Relaxed point defects in BiTa7O19 (P-6c2)

Each is one defect in a periodic cell, named by the atoms that it adds and removes. Nearby atoms may have rearranged, and its site needn't be the most stable one. Unless it was free, the lattice is the bulk crystal's, which may come from another functional.

Zr in place of one Ta atom (Bi14O266Ta97Zr, charge -1), relaxed in r2SCAN:
378
Lattice="-12.4522 -10.7839 0 -15.5652 5.392 0 0 0 -20.0553" pbc="T T T"
Zr -12.452 -7.189 -20.053
Ta -21.796 -1.797 -20.052
Ta -15.563 -1.801 -20.052
Ta -3.11 -1.794 -20.052
Bi -18.678 0 -20.052
O -13.077 -8.829 -18.901
O -23.284 -6.927 -18.916
O -17.062 -6.931 -18.911
O -10.719 -6.911 -18.901
O -25.938 -5.919 -18.911
O -19.712 -5.923 -18.916
O -7.248 -5.942 -18.893
O -13.562 -5.832 -18.899
O -22.374 -3.331 -18.911
O -16.133 -3.305 -18.893
O -9.925 -3.327 -18.912
O -20.171 -1.541 -18.914
O -13.948 -1.533 -18.911
O -7.726 -1.539 -18.917
O -16.601 -0.523 -18.913
O -10.378 -0.525 -18.915
O -4.15 -0.527 -18.911
O -19.266 2.061 -18.914
O -13.033 2.066 -18.916
O -6.809 2.059 -18.916
O -17.089 3.855 -18.893
O -21.787 -5.394 -17.384
O -18.678 0 -17.384
O -12.452 0.005 -17.384
O -6.23 -0.003 -17.385
O -15.58 -5.387 -17.341
O -9.327 -5.382 -17.342
O -15.563 5.376 -17.342
O -17.11 -8.991 -16.969
O -10.864 -8.993 -16.971
O -21.025 -7.661 -16.976
O -14.812 -7.669 -16.972
O -24.128 -4.931 -16.971
O -17.919 -4.919 -16.976
O -11.684 -4.913 -16.974
O -20.218 -3.593 -16.972
O -13.99 -3.582 -16.952
O -7.752 -3.59 -16.973
O -24.128 -2.272 -16.952
O -17.915 -2.265 -16.968
O -11.686 -2.259 -16.97
O -5.458 -2.266 -16.974
O -21.019 0.465 -16.969
O -14.796 0.462 -16.975
O -8.571 0.466 -16.976
O -2.353 0.457 -16.953
O -17.104 1.794 -16.967
O -10.874 1.799 -16.974
O -14.801 3.112 -16.975
Ta -13.339 -8.989 -16.936
Ta -10.45 -7.055 -16.936
Ta -22.913 -7.045 -16.925
Ta -16.691 -7.046 -16.919
Ta -26.02 -5.537 -16.919
Ta -19.794 -5.535 -16.923
Ta -13.567 -5.518 -16.936
Ta -7.339 -5.536 -16.916
Ta -22.657 -3.594 -16.919
Ta -16.439 -3.587 -16.917
Ta -10.21 -3.588 -16.919
Ta -19.803 -1.652 -16.922
Ta -7.349 -1.655 -16.923
Ta -13.577 -1.645 -16.919
Ta -16.684 -0.145 -16.922
Ta -10.458 -0.142 -16.925
Ta -4.236 -0.148 -16.919
Ta -19.548 1.8 -16.922
Ta -13.325 1.802 -16.923
Ta -7.097 1.799 -16.925
Ta -16.692 3.735 -16.916
O -12.453 -7.189 -16.771
O -18.681 -7.19 -16.705
O -21.788 -1.799 -16.693
O -15.567 -1.793 -16.693
O -9.339 -1.795 -16.705
O -3.117 -1.801 -16.693
O -12.451 3.593 -16.705
O -13.079 -9.208 -15.041
O -22.829 -6.728 -15.042
O -16.614 -6.729 -15.037
O -10.392 -6.72 -15.041
O -26.334 -5.633 -15.037
O -20.113 -5.626 -15.041
O -13.887 -5.64 -15.041
O -7.654 -5.625 -15.034
O -22.423 -3.83 -15.037
O -16.209 -3.818 -15.034
O -9.976 -3.814 -15.037
O -19.715 -1.334 -15.038
O -13.49 -1.324 -15.037
O -7.267 -1.336 -15.041
O -17.004 -0.231 -15.038
O -10.774 -0.231 -15.042
O -4.558 -0.237 -15.037
O -19.318 1.564 -15.038
O -13.091 1.57 -15.041
O -6.867 1.567 -15.041
O -16.608 4.05 -15.033
O -18.679 -7.19 -13.371
O -12.453 -7.189 -13.366
O -21.79 -1.798 -13.372
O -15.566 -1.796 -13.372
O -9.34 -1.797 -13.371
O -3.114 -1.799 -13.372
O -12.451 3.595 -13.371
Ta -13.322 -8.985 -13.171
Ta -22.913 -7.045 -13.163
Ta -16.686 -7.048 -13.16
Ta -10.462 -7.043 -13.171
Ta -26.021 -5.532 -13.16
Ta -19.795 -5.535 -13.163
Ta -13.572 -5.536 -13.171
Ta -7.343 -5.535 -13.158
Ta -22.663 -3.591 -13.161
Ta -16.437 -3.591 -13.158
Ta -10.214 -3.592 -13.16
Ta -19.8 -1.654 -13.161
Ta -13.576 -1.653 -13.162
Ta -7.349 -1.655 -13.163
Ta -16.683 -0.142 -13.161
Ta -10.457 -0.142 -13.163
Ta -4.23 -0.144 -13.161
Ta -19.55 1.799 -13.161
Ta -13.324 1.801 -13.162
Ta -7.097 1.799 -13.163
Ta -16.688 3.738 -13.158
O -17.103 -8.988 -13.109
O -10.873 -8.986 -13.112
O -21.025 -7.661 -13.107
O -14.8 -7.662 -13.108
O -24.134 -4.927 -13.106
O -17.91 -4.927 -13.103
O -11.685 -4.924 -13.109
O -20.213 -3.594 -13.109
O -13.99 -3.593 -13.113
O -7.762 -3.594 -13.106
O -24.137 -2.268 -13.11
O -17.912 -2.268 -13.102
O -11.687 -2.266 -13.106
O -5.461 -2.27 -13.106
O -21.022 0.465 -13.102
O -14.797 0.467 -13.106
O -8.571 0.465 -13.108
O -2.345 0.463 -13.11
O -17.102 1.798 -13.105
O -10.874 1.798 -13.11
O -14.799 3.123 -13.103
O -21.789 -5.392 -12.699
O -15.565 -5.393 -12.698
O -9.34 -5.392 -12.698
O -18.678 0 -12.697
O -12.452 0.002 -12.699
O -6.227 -0.001 -12.699
O 0.001 0 -12.698
O -13.029 -8.723 -11.169
O -23.286 -6.927 -11.169
O -17.061 -6.93 -11.167
O -10.836 -6.924 -11.169
O -25.938 -5.918 -11.167
O -19.715 -5.921 -11.169
O -13.491 -5.921 -11.169
O -7.261 -5.923 -11.167
O -22.369 -3.33 -11.168
O -16.142 -3.327 -11.166
O -9.922 -3.329 -11.167
O -20.174 -1.536 -11.167
O -13.949 -1.534 -11.168
O -7.723 -1.535 -11.169
O -16.601 -0.527 -11.168
O -10.376 -0.527 -11.169
O -4.15 -0.529 -11.168
O -19.259 2.062 -11.167
O -13.03 2.063 -11.168
O -6.806 2.061 -11.169
O -17.065 3.858 -11.166
Bi -12.451 -10.773 -10.027
Ta -18.678 -7.19 -10.029
Ta -12.452 -7.189 -10.027
Bi -21.789 -5.392 -10.028
Bi -15.555 -5.397 -10.028
Bi -9.347 -5.397 -10.027
Ta -21.79 -1.797 -10.027
Ta -15.564 -1.797 -10.027
Ta -9.339 -1.797 -10.029
Ta -3.113 -1.797 -10.027
Bi -18.677 0 -10.027
Bi -12.451 0.001 -10.028
Bi -6.226 -0.001 -10.028
Ta -12.451 3.595 -10.029
O -18.095 -8.721 -8.889
O -11.871 -8.721 -8.886
O -20.296 -6.928 -8.889
O -14.07 -6.925 -8.886
O -23.869 -5.918 -8.889
O -17.645 -5.921 -8.89
O -11.415 -5.92 -8.887
O -21.207 -3.328 -8.887
O -14.979 -3.327 -8.889
O -8.757 -3.326 -8.889
O -23.409 -1.538 -8.888
O -17.182 -1.534 -8.887
O -10.957 -1.535 -8.889
O -4.731 -1.536 -8.887
O -20.756 -0.527 -8.887
O -14.53 -0.526 -8.888
O -8.305 -0.525 -8.889
O -2.081 -0.525 -8.889
O -18.095 2.064 -8.887
O -11.867 2.064 -8.889
O -14.067 3.857 -8.889
O -21.792 -5.392 -7.359
O -15.565 -5.391 -7.357
O -9.338 -5.392 -7.357
O -18.678 0.001 -7.356
O -12.452 0 -7.359
O -6.226 0.002 -7.359
O 0 0.001 -7.358
O -19.445 -4.92 -6.952
O -6.99 -4.92 -6.952
O -17.144 -3.592 -6.952
O -10.104 0.472 -6.951
O -14.029 1.797 -6.951
O -7.805 1.799 -6.951
O -14.031 -8.985 -6.946
Ta -11.582 -8.985 -6.884
O -16.336 -7.653 -6.943
O -10.107 -7.656 -6.944
Ta -8.219 -7.051 -6.895
Ta -20.67 -7.048 -6.894
Ta -14.443 -7.046 -6.884
Ta -23.787 -5.538 -6.895
Ta -17.561 -5.537 -6.898
Ta -11.331 -5.539 -6.884
O -25.67 -4.923 -6.945
O -13.217 -4.919 -6.946
O -23.368 -3.595 -6.949
Ta -20.92 -3.592 -6.893
Ta -14.691 -3.593 -6.896
O -10.915 -3.592 -6.945
Ta -8.466 -3.592 -6.897
O -4.69 -3.593 -6.947
O -19.448 -2.262 -6.945
O -13.221 -2.261 -6.947
O -6.995 -2.261 -6.949
Ta -17.556 -1.657 -6.892
Ta -11.329 -1.657 -6.895
Ta -5.104 -1.655 -6.893
Ta -20.673 -0.145 -6.893
Ta -14.446 -0.146 -6.894
Ta -8.22 -0.145 -6.895
Ta -1.995 -0.143 -6.896
O -16.331 0.471 -6.947
O -3.881 0.472 -6.95
Ta -17.806 1.8 -6.892
Ta -11.58 1.799 -6.895
Ta -5.354 1.801 -6.895
O -16.335 3.128 -6.95
O -10.109 3.129 -6.949
Ta -14.444 3.734 -6.897
O -18.68 -7.188 -6.686
O -12.452 -7.189 -6.69
O -21.791 -1.796 -6.686
O -15.566 -1.797 -6.686
O -9.338 -1.795 -6.686
O -3.113 -1.796 -6.686
O -12.452 3.594 -6.686
O -11.826 -9.206 -5.014
O -20.753 -6.728 -5.017
O -14.511 -6.721 -5.014
O -8.288 -6.729 -5.019
O -23.463 -5.627 -5.019
O -17.255 -5.622 -5.021
O -11.019 -5.637 -5.014
O -21.155 -3.819 -5.015
O -14.931 -3.813 -5.019
O -8.696 -3.814 -5.021
O -17.638 -1.336 -5.013
O -11.411 -1.327 -5.019
O -5.182 -1.335 -5.015
O -20.359 -0.23 -5.013
O -14.133 -0.233 -5.015
O -7.905 -0.228 -5.017
O -1.685 -0.238 -5.019
O -18.04 1.57 -5.013
O -11.813 1.568 -5.017
O -5.596 1.566 -5.019
O -14.52 4.048 -5.021
O -18.684 -7.191 -3.359
O -9.339 -1.791 -3.36
O -12.448 3.592 -3.359
O -12.453 -7.188 -3.287
O -21.791 -1.794 -3.349
O -15.569 -1.798 -3.35
O -3.112 -1.798 -3.35
O -14.041 -8.993 -3.082
Ta -11.566 -8.99 -3.119
O -16.346 -7.658 -3.103
O -10.097 -7.661 -3.084
Ta -14.456 -7.06 -3.119
Ta -20.669 -7.048 -3.134
Ta -8.215 -7.047 -3.137
Ta -23.782 -5.542 -3.137
Ta -17.567 -5.538 -3.138
Ta -11.337 -5.522 -3.118
O -25.662 -4.929 -3.101
O -19.451 -4.92 -3.086
O -13.217 -4.906 -3.082
O -6.982 -4.911 -3.079
O -23.361 -3.597 -3.086
Ta -20.924 -3.591 -3.131
O -17.156 -3.589 -3.08
Ta -14.696 -3.591 -3.137
O -10.914 -3.582 -3.101
Ta -8.465 -3.587 -3.138
O -4.685 -3.591 -3.078
O -19.453 -2.258 -3.08
O -13.224 -2.253 -3.087
O -6.992 -2.257 -3.087
Ta -17.559 -1.657 -3.131
Ta -11.329 -1.651 -3.138
Ta -5.101 -1.653 -3.131
Ta -14.446 -0.151 -3.131
Ta -20.673 -0.143 -3.13
Ta -8.221 -0.146 -3.133
Ta -1.995 -0.149 -3.136
O -16.332 0.465 -3.079
O -10.106 0.472 -3.083
O -3.886 0.466 -3.086
Ta -17.805 1.798 -3.13
O -14.028 1.792 -3.086
Ta -11.581 1.799 -3.134
O -7.805 1.798 -3.083
Ta -5.36 1.798 -3.137
O -16.333 3.116 -3.081
O -10.108 3.129 -3.085
Ta -14.44 3.73 -3.139
O -21.79 -5.393 -2.672
O -15.578 -5.382 -2.714
O -9.324 -5.385 -2.713
O -18.679 0.001 -2.667
O -12.452 0.003 -2.672
O -6.229 0 -2.672
O -15.567 5.376 -2.713
O -11.83 -8.827 -1.155
O -14.182 -6.908 -1.156
O -17.658 -5.941 -1.161
O -11.345 -5.831 -1.154
O -8.769 -3.304 -1.161
O -14.044 3.854 -1.161
O -18.096 -8.723 -1.144
O -20.3 -6.934 -1.141
O -23.868 -5.918 -1.144
O -21.206 -3.33 -1.14
O -14.98 -3.326 -1.144
O -23.409 -1.539 -1.144
O -17.182 -1.539 -1.138
O -10.959 -1.533 -1.145
O -4.733 -1.535 -1.14
O -20.76 -0.526 -1.137
O -14.53 -0.525 -1.14
O -8.309 -0.52 -1.14
O -2.081 -0.526 -1.143
O -18.093 2.066 -1.138
O -11.862 2.064 -1.141
Bi -12.453 -10.754 -0.001
Ta -18.673 -7.19 -0.003
Bi -21.791 -5.394 -0.001
Bi -15.54 -5.406 -0.001
Bi -9.364 -5.408 0
Ta -9.342 -1.802 -0.003
Bi -12.451 0.002 -0.001
Bi -6.227 0 -0.001
Ta -12.455 3.599 -0.003
